Relaxed structures: Fm-3m TiN(100) on Fm-3m VN(100)

1 cell of TiN(100) on 1 of VN(100), with [01-1] along [011]; the film is strained by −3.1% and −3.1% in the plane and +1.2% along its normal. The learned potential PET-MAD placed the film on the substrate, for up to three pairs of terminations. DFT then relaxed up to 6 Å on each side of the interface, with the rest of the substrate held and the rest of the film rigid, and the same atoms of each slab alone.

The strained slab of Fm-3m TiN(100) alone (6 N and 6 Ti atoms), relaxed in r2SCAN+rVV10:
12
Lattice="2.8987 0 0 0 2.8987 0 0 0 24" pbc="T T F"
N 2.889 2.497 6.592
Ti 1.44 1.048 6.797
N 1.44 1.048 8.785
Ti 2.889 2.497 8.86
Ti 1.44 1.048 10.901
N 2.89 2.497 10.975
N 1.441 1.047 13.056
Ti 2.889 2.498 13.087
Ti 1.437 1.046 15.184
N 2.889 2.496 15.207
Ti 2.889 2.496 17.219
N 1.44 1.048 17.437
